Relaxed structures: Im-3m Cs(110) on P-4m2 Ga2AsP(112) [zincblende (110)]

3 cells of Cs(110) on 2 of Ga2AsP(112), with [1-1-1] along [1-10]; the film is strained by +4.0% and +3.7% in the plane and −2.2% along its normal. The learned potential PET-MAD placed the film on the substrate, for up to three pairs of terminations. DFT then relaxed up to 6 Å on each side of the interface, with the rest of the substrate held and the rest of the film rigid, and the same atoms of each slab alone.

The interface (As24Cs9Ga48P24), relaxed in r2SCAN+rVV10:
105
Lattice="5.5327 0 0 0 15.6892 0 0 0 46.08" pbc="T T F"
As 2.957 5.832 6.536
As 2.957 13.676 6.536
P 2.917 1.844 6.657
P 2.917 9.689 6.657
Ga 1.821 3.817 7.212
Ga 1.735 7.78 7.248
Ga 1.821 11.661 7.212
Ga 1.735 15.625 7.248
Ga 4.163 1.84 8.677
Ga 4.126 5.849 8.713
Ga 4.163 9.684 8.677
Ga 4.126 13.693 8.713
As 5.525 3.853 8.767
P 5.53 7.756 8.806
As 5.525 11.698 8.767
P 5.53 15.601 8.806
As 2.796 1.891 10.721
P 2.787 5.8 10.713
Ga 1.411 7.736 10.727
As 2.796 9.735 10.721
P 2.787 13.644 10.713
Ga 1.411 15.581 10.727
Ga 1.387 3.877 10.772
Ga 1.387 11.722 10.772
Ga 4.15 1.915 12.726
P 0 3.842 12.692
Ga 4.15 5.769 12.658
As 0 7.764 12.692
Ga 4.15 9.76 12.726
P 0 11.687 12.692
Ga 4.15 13.613 12.658
As 0 15.609 12.692
Ga 1.383 3.817 14.619
Ga 1.383 11.662 14.619
P 2.766 1.891 14.653
As 2.766 5.813 14.653
Ga 1.383 7.809 14.687
P 2.766 9.735 14.653
As 2.766 13.658 14.653
Ga 1.383 15.653 14.687
Ga 4.15 1.866 16.58
As 0 3.862 16.614
Ga 4.15 5.858 16.649
P 0 7.784 16.614
Ga 4.15 9.711 16.58
As 0 11.707 16.614
Ga 4.15 13.702 16.649
P 0 15.629 16.614
Ga 1.383 7.76 18.541
Ga 1.383 15.604 18.541
As 2.766 1.911 18.575
Ga 1.383 3.907 18.61
P 2.766 5.833 18.575
As 2.766 9.756 18.575
Ga 1.383 11.751 18.61
P 2.766 13.678 18.575
P 0 3.882 20.537
Ga 4.15 5.809 20.502
As 0 7.804 20.537
P 0 11.727 20.537
Ga 4.15 13.653 20.502
As 0 15.649 20.537
Ga 4.15 1.956 20.571
Ga 4.15 9.8 20.571
Ga 1.383 0.004 22.532
P 2.766 1.931 22.498
Ga 1.383 3.858 22.463
As 2.766 5.853 22.498
Ga 1.383 7.849 22.532
P 2.766 9.776 22.498
Ga 1.383 11.702 22.463
As 2.766 13.698 22.498
Ga 4.173 9.742 24.385
Ga 4.106 1.897 24.468
As 0.023 3.867 24.476
Ga 4.182 5.866 24.454
P 0.018 7.816 24.488
As 0.025 11.739 24.485
Ga 4.181 13.759 24.457
P 0.013 15.684 24.476
P 2.758 5.826 26.373
Ga 1.399 7.745 26.443
As 2.78 9.771 26.411
P 2.759 13.765 26.375
Ga 1.324 0.031 26.478
As 2.847 1.915 26.547
Ga 1.372 3.832 26.523
Ga 1.444 11.826 26.483
Ga 4.616 5.802 27.75
Ga 4.749 9.803 27.767
Ga 4.565 13.745 27.818
P 0.061 3.9 28.49
P 0.123 11.804 28.512
As 0.102 -0.001 28.615
As 0.156 7.772 28.654
Ga 4.014 2.015 28.806
Cs 2.437 9.985 30.426
Cs 2.609 4.974 30.501
Cs 2.783 15.013 30.805
Cs 2.114 2.288 35.155
Cs 3.958 7.518 35.155
Cs 0.269 12.748 35.155
Cs 0.271 4.902 39.407
Cs 2.115 10.132 39.407
Cs 3.959 15.361 39.407

The strained slab of Im-3m Cs(110) alone (Cs9), relaxed in r2SCAN+rVV10:
9
Lattice="5.5327 0 0 0 15.6892 0 0 0 21.6" pbc="T T F"
Cs 0.268 4.977 6.528
Cs 2.09 10.231 6.526
Cs 3.964 15.45 6.538
Cs 2.096 2.371 10.821
Cs 3.941 7.601 10.821
Cs 0.252 12.831 10.821
Cs 0.253 4.985 15.074
Cs 2.098 10.215 15.074
Cs 3.942 15.444 15.074
